Relaxed crystal structures

CuAsF6 (R-3), relaxed in r2SCAN:
{"group": "R-3", "cell": {"a": 5.107, "c": 13.709}, "sites": [["As", "3a", 0, 0, 0], ["Cu", "3b", 0, 0, 0.5], ["F", "18f", 0.2655, 0.2969, 0.0747]]}

TiIrAs (F-43m), relaxed in r2SCAN:
{"group": "F-43m", "cell": {"a": 5.901}, "sites": [["As", "4a", 0, 0, 0], ["Ti", "4b", 0.5, 0.5, 0.5], ["Ir", "4c", 0.25, 0.25, 0.25]]}

TiIrAs (F-43m), relaxed in PBEsol:
{"group": "F-43m", "cell": {"a": 5.873}, "sites": [["As", "4a", 0, 0, 0], ["Ti", "4b", 0.5, 0.5, 0.5], ["Ir", "4c", 0.25, 0.25, 0.25]]}

TiAs (P63/mmc), relaxed in PBEsol:
{"group": "P6_3/mmc", "cell": {"a": 3.6, "c": 11.951}, "sites": [["As", "2a", 0, 0, 0], ["As", "2d", "1/3", "2/3", 0.75], ["Ti", "4f", "1/3", "2/3", 0.1171]]}

VRuAs (F-43m), relaxed in r2SCAN:
{"group": "F-43m", "cell": {"a": 5.75}, "sites": [["As", "4a", 0, 0, 0], ["V", "4b", 0.5, 0.5, 0.5], ["Ru", "4c", 0.25, 0.25, 0.25]]}

YAs (Fm-3m), relaxed in PBEsol:
{"group": "Fm-3m", "cell": {"a": 5.748}, "sites": [["As", "4a", 0, 0, 0], ["Y", "4b", 0.5, 0.5, 0.5]]}
